Relaxed structures from a DFT study of Mo2C (Pbcn)

They can include metastable forms and reference structures, such as a clean host or a free molecule. Learned potentials proposed many of the starting structures, and made any amorphous part.

A crystal (Mo2C), relaxed in rev-vdW-DF2:
{"group": "Pbcn", "cell": {"a": 4.731, "b": 6.046, "c": 5.21}, "sites": [["C", "4c", 0, 0.3773, 0.25], ["Mo", "8d", 0.2451, 0.1221, 0.0797]]}
